Relaxed structures: P63mc AlN(10-10) on Fm-3m PbS(100)

6 cells of AlN(10-10) on 5 of PbS(100), with [1-210] along [001]; the film is strained by −0.4% and −4.2% in the plane and +1.4% along its normal. The learned potential PET-MAD placed the film on the substrate, for up to three pairs of terminations. DFT then relaxed up to 6 Å on each side of the interface, with the rest of the substrate held and the rest of the film rigid, and the same atoms of each slab alone.

The interface (84 Al, 84 N, 40 Pb and 40 S atoms), relaxed in r2SCAN+rVV10:
248
Lattice="4.2033 4.2033 0 -12.6099 8.4066 0 0 0 53.76" pbc="T T F"
Pb -2.097 2.104 6.524
Pb -6.301 6.307 6.524
Pb -2.097 6.307 6.524
Pb -10.504 10.511 6.524
Pb -6.301 10.511 6.524
S 0.006 0.008 6.57
S -4.197 4.211 6.57
S 0.006 4.211 6.57
S -8.401 8.414 6.57
S -4.197 8.414 6.57
S -2.097 2.099 9.301
Pb -4.201 4.201 9.345
Pb 0.003 4.201 9.345
S -6.3 6.302 9.301
S -2.097 6.302 9.301
Pb -8.404 8.404 9.345
Pb -4.201 8.404 9.345
S -10.503 10.505 9.301
S -6.3 10.505 9.301
Pb -8.404 12.607 9.345
S 0 0 12.454
Pb -2.102 2.102 12.454
Pb 2.102 2.102 12.454
S -4.203 4.203 12.454
S 0 4.203 12.454
Pb -6.305 6.305 12.454
Pb -2.102 6.305 12.454
S -8.407 8.407 12.454
S -4.203 8.407 12.454
Pb -6.305 10.508 12.454
Pb 0 0 15.426
S -2.102 2.102 15.426
S 2.102 2.102 15.426
Pb -4.203 4.203 15.426
Pb 0 4.203 15.426
S -6.305 6.305 15.426
S -2.102 6.305 15.426
Pb -8.407 8.407 15.426
Pb -4.203 8.407 15.426
S -6.305 10.508 15.426
S 0 0 18.398
Pb -2.102 2.102 18.398
Pb 2.102 2.102 18.398
S -4.203 4.203 18.398
S 0 4.203 18.398
Pb -6.305 6.305 18.398
Pb -2.102 6.305 18.398
S -8.407 8.407 18.398
S -4.203 8.407 18.398
Pb -6.305 10.508 18.398
Pb 0 0 21.37
S -2.102 2.102 21.37
S 2.102 2.102 21.37
Pb -4.203 4.203 21.37
Pb 0 4.203 21.37
S -6.305 6.305 21.37
S -2.102 6.305 21.37
Pb -8.407 8.407 21.37
Pb -4.203 8.407 21.37
S -6.305 10.508 21.37
Pb -2.127 6.387 24.239
S -8.515 8.288 24.203
S -4.133 8.382 24.238
Pb -6.277 10.523 24.173
Pb -2.084 2.092 24.294
Pb 2.022 2.247 24.269
S 0.028 4.172 24.251
S -8.382 12.468 24.275
S -4.216 4.073 24.365
Pb -6.14 6.3 24.417
Pb -8.263 8.836 26.827
S -1.736 2.082 27.131
S -6.412 7.171 27.083
Pb -0.675 4.438 27.42
Pb -4.036 8.475 27.729
S -3.206 5.795 27.786
Pb -4.009 3.143 27.871
S -5.663 10.776 27.972
S 1.601 3.224 28.15
Pb -11.851 8.443 28.102
N -1.151 4.108 29.937
Al 2.103 4.876 29.943
N 0.869 6.256 29.944
Al 0.177 2.858 30.041
N -6.841 5.504 30.002
Al -3.435 6.311 29.988
Al -9.105 7.688 30.042
N -4.673 7.677 29.972
N -10.374 9 30.007
N -8.199 11.175 29.985
Al -6.886 9.919 30.053
Al -5.591 4.284 30.251
N -0.538 1.313 30.814
Al -2.63 3.491 30.849
Al -6.19 7.024 30.763
N -7.54 8.352 30.789
Al -9.71 10.52 30.83
N -3.994 4.815 30.932
Al -0.578 5.586 30.867
N -1.928 6.894 30.927
Al -4.08 9.105 30.944
N 1.603 3.453 31.045
Al -11.808 8.401 30.992
N -5.414 10.425 31.027
N -5.785 6.612 32.642
Al -0.948 1.751 32.676
N -2.262 3.084 32.669
N -0.18 5.204 32.694
Al -4.45 5.28 32.718
Al -2.348 7.343 32.735
N -11.388 7.994 32.748
N -3.66 8.678 32.73
Al -7.946 8.759 32.671
N -9.271 10.084 32.661
Al 1.148 3.878 32.761
Al -5.854 10.87 32.77
Al -1.638 4.55 33.63
Al -7.231 5.963 33.627
Al 0.467 6.668 33.626
Al -5.148 8.055 33.631
Al -10.739 9.476 33.639
Al -8.665 11.551 33.643
N 0.518 2.38 33.655
N -5.073 3.795 33.651
N 2.639 4.499 33.665
N -2.975 5.876 33.664
N -8.563 7.3 33.655
N -6.488 9.379 33.656
Al 0.108 2.81 35.437
N -1.223 4.14 35.42
Al -5.497 4.211 35.437
Al 2.209 4.911 35.437
N -6.827 5.541 35.42
N 0.879 6.241 35.42
Al -3.395 6.312 35.437
N -4.725 7.642 35.42
Al -9 7.713 35.437
N -10.33 9.043 35.42
Al -6.898 9.815 35.437
N -8.228 11.145 35.42
N -0.522 1.338 36.382
N 1.58 3.439 36.382
Al -2.694 3.51 36.366
N -4.025 4.84 36.382
Al -0.593 5.611 36.366
N -1.923 6.942 36.382
Al -6.197 7.012 36.366
N -7.528 8.343 36.382
Al -11.802 8.413 36.366
Al -4.096 9.114 36.366
N -5.426 10.445 36.382
Al -9.7 10.515 36.366
N -2.273 3.089 38.145
N -0.172 5.19 38.145
N -5.776 6.591 38.145
N -11.381 7.993 38.145
N -3.675 8.693 38.145
N -9.279 10.094 38.145
Al -0.943 1.759 38.161
Al 1.158 3.86 38.161
Al -4.446 5.261 38.161
Al -2.344 7.363 38.161
Al -7.949 8.764 38.161
Al -5.847 10.866 38.161
N 0.529 2.389 39.107
N -5.075 3.79 39.107
N 2.63 4.49 39.107
Al -1.643 4.56 39.09
N -2.974 5.891 39.107
Al -7.248 5.961 39.09
Al 0.458 6.662 39.09
N -8.578 7.292 39.107
Al -5.146 8.063 39.09
N -6.477 9.394 39.107
Al -10.751 9.464 39.09
Al -8.649 11.566 39.09
Al 0.108 2.81 40.886
N -1.223 4.14 40.869
Al -5.497 4.211 40.886
Al 2.209 4.911 40.886
N -6.827 5.541 40.869
N 0.879 6.241 40.869
Al -3.395 6.312 40.886
N -4.725 7.642 40.869
Al -9 7.713 40.886
N -10.33 9.043 40.869
Al -6.898 9.815 40.886
N -8.228 11.145 40.869
N -0.522 1.338 41.831
N 1.58 3.439 41.831
Al -2.694 3.51 41.815
N -4.025 4.84 41.831
Al -0.593 5.611 41.815
N -1.923 6.942 41.831
Al -6.197 7.012 41.815
N -7.528 8.343 41.831
Al -11.802 8.413 41.815
Al -4.096 9.114 41.815
N -5.426 10.445 41.831
Al -9.7 10.515 41.815
Al -0.937 1.752 43.617
N -2.27 3.083 43.594
Al 1.165 3.853 43.617
N -0.168 5.185 43.594
Al -4.44 5.255 43.617
N -5.772 6.586 43.594
Al -2.338 7.356 43.617
N -11.377 7.987 43.594
N -3.671 8.688 43.594
Al -7.942 8.757 43.617
N -9.275 10.089 43.594
Al -5.841 10.859 43.617
Al -1.655 4.571 44.498
Al -7.259 5.972 44.498
Al 0.447 6.672 44.498
Al -5.157 8.073 44.498
Al -10.762 9.475 44.498
Al -8.66 11.576 44.498
N 0.527 2.389 44.553
N -5.077 3.79 44.553
N 2.629 4.491 44.553
N -2.975 5.892 44.553
N -8.58 7.293 44.553
N -6.478 9.395 44.553
N -1.205 4.12 46.322
N -6.81 5.521 46.322
N 0.896 6.221 46.322
N -4.708 7.622 46.322
N -10.312 9.024 46.322
N -8.211 11.125 46.322
Al 0.124 2.791 46.411
Al -5.481 4.192 46.411
Al 2.225 4.892 46.411
Al -3.379 6.293 46.411
Al -8.984 7.695 46.411
Al -6.882 9.796 46.411
Al -2.788 3.601 47.027
Al -0.686 5.703 47.027
Al -6.291 7.104 47.027
Al -11.895 8.505 47.027
Al -4.189 9.206 47.027
Al -9.794 10.607 47.027
N -0.514 1.325 47.251
N 1.588 3.426 47.251
N -4.017 4.827 47.251
N -1.915 6.929 47.251
N -7.519 8.33 47.251
N -5.418 10.432 47.251

The strained slab of P63mc AlN(10-10) alone (84 Al and 84 N atoms), relaxed in r2SCAN+rVV10:
168
Lattice="4.2033 4.2033 0 -12.6099 8.4066 0 0 0 30.72" pbc="T T F"
N -1.202 4.119 6.717
N -6.806 5.52 6.717
N 0.9 6.221 6.717
N -4.705 7.622 6.717
N -10.309 9.023 6.717
N -8.207 11.125 6.717
Al 0.024 2.893 6.95
Al -5.58 4.294 6.95
Al 2.126 4.995 6.95
Al -3.478 6.396 6.95
Al -9.083 7.797 6.95
Al -6.981 9.899 6.95
Al -2.666 3.482 7.559
Al -0.565 5.584 7.559
Al -6.169 6.985 7.559
Al -11.773 8.386 7.559
Al -4.067 9.087 7.559
Al -9.672 10.488 7.559
N -0.492 1.308 7.66
N 1.609 3.41 7.66
N -3.995 4.811 7.66
N -1.894 6.913 7.66
N -7.498 8.314 7.66
N -5.396 10.416 7.66
N -2.263 3.08 9.421
N -0.161 5.182 9.421
N -5.766 6.583 9.421
N -11.37 7.984 9.421
N -3.664 8.684 9.421
N -9.269 10.085 9.421
Al -0.941 1.757 9.478
Al 1.161 3.859 9.478
Al -4.443 5.26 9.478
Al -2.342 7.362 9.478
Al -7.946 8.763 9.478
Al -5.844 10.864 9.478
N 0.543 2.375 10.392
N -5.061 3.776 10.392
Al -1.625 4.543 10.36
N 2.645 4.477 10.392
Al -7.229 5.945 10.36
N -2.959 5.878 10.392
Al 0.477 6.645 10.36
N -8.564 7.279 10.392
Al -5.128 8.046 10.36
Al -10.732 9.447 10.36
N -6.462 9.381 10.392
Al -8.63 11.549 10.36
Al 0.119 2.8 12.171
N -1.211 4.13 12.155
Al -5.485 4.201 12.171
Al 2.221 4.902 12.171
N -6.816 5.531 12.155
N 0.89 6.232 12.155
Al -3.384 6.303 12.171
N -4.714 7.633 12.155
Al -8.988 7.704 12.171
N -10.318 9.034 12.155
Al -6.887 9.806 12.171
N -8.217 11.136 12.155
N -0.511 1.328 13.117
N 1.591 3.43 13.117
Al -2.683 3.5 13.101
N -4.013 4.831 13.117
Al -0.581 5.602 13.101
N -1.912 6.933 13.117
Al -6.186 7.003 13.101
N -7.516 8.334 13.117
Al -11.79 8.404 13.101
Al -4.084 9.105 13.101
N -5.414 10.435 13.117
Al -9.689 10.506 13.101
Al -0.932 1.75 14.896
N -2.262 3.079 14.879
Al 1.17 3.851 14.896
N -0.16 5.181 14.879
Al -4.435 5.252 14.896
N -5.765 6.582 14.879
Al -2.333 7.354 14.896
N -11.369 7.983 14.879
N -3.663 8.684 14.879
Al -7.937 8.755 14.896
N -9.268 10.085 14.879
Al -5.836 10.857 14.896
N 0.54 2.379 15.841
N -5.064 3.78 15.841
N 2.642 4.481 15.841
Al -1.632 4.551 15.825
N -2.963 5.882 15.841
Al -7.237 5.952 15.825
Al 0.469 6.653 15.825
N -8.567 7.283 15.841
Al -5.135 8.054 15.825
N -6.465 9.385 15.841
Al -10.739 9.455 15.825
Al -8.638 11.556 15.825
Al 0.119 2.8 17.62
N -1.211 4.13 17.604
Al -5.485 4.201 17.62
Al 2.221 4.902 17.62
N -6.816 5.531 17.604
N 0.89 6.232 17.604
Al -3.384 6.303 17.62
N -4.714 7.633 17.604
Al -8.988 7.704 17.62
N -10.318 9.034 17.604
Al -6.887 9.806 17.62
N -8.217 11.136 17.604
Al -2.683 3.5 18.549
Al -0.581 5.602 18.549
Al -6.186 7.003 18.549
Al -11.79 8.404 18.549
Al -4.084 9.105 18.549
Al -9.689 10.506 18.549
N -0.511 1.328 18.566
N 1.591 3.43 18.566
N -4.013 4.831 18.566
N -1.912 6.933 18.566
N -7.516 8.334 18.566
N -5.414 10.435 18.566
N -2.258 3.074 20.328
N -0.156 5.176 20.328
N -5.761 6.577 20.328
N -11.365 7.978 20.328
N -3.659 8.679 20.328
N -9.264 10.08 20.328
Al -0.926 1.742 20.351
Al 1.176 3.844 20.351
Al -4.428 5.245 20.351
Al -2.327 7.347 20.351
Al -7.931 8.748 20.351
Al -5.829 10.85 20.351
Al -1.643 4.561 21.232
Al -7.248 5.962 21.232
Al 0.458 6.663 21.232
Al -5.146 8.064 21.232
Al -10.75 9.465 21.232
Al -8.649 11.567 21.232
N 0.539 2.38 21.288
N -5.066 3.781 21.288
N 2.64 4.482 21.288
N -2.964 5.883 21.288
N -8.568 7.284 21.288
N -6.467 9.385 21.288
Al 0.135 2.781 23.146
N -1.194 4.11 23.056
Al -5.469 4.182 23.146
Al 2.237 4.883 23.146
N -6.798 5.511 23.056
N 0.908 6.212 23.056
Al -3.368 6.284 23.146
N -4.697 7.613 23.056
Al -8.972 7.685 23.146
N -10.301 9.014 23.056
Al -6.871 9.787 23.146
N -8.199 11.116 23.056
Al -2.777 3.592 23.762
Al -0.675 5.694 23.762
Al -6.279 7.095 23.762
Al -11.884 8.496 23.762
Al -4.178 9.196 23.762
Al -9.782 10.597 23.762
N -0.502 1.315 23.985
N 1.599 3.417 23.985
N -4.005 4.818 23.985
N -1.904 6.92 23.985
N -7.508 8.321 23.985
N -5.406 10.422 23.985
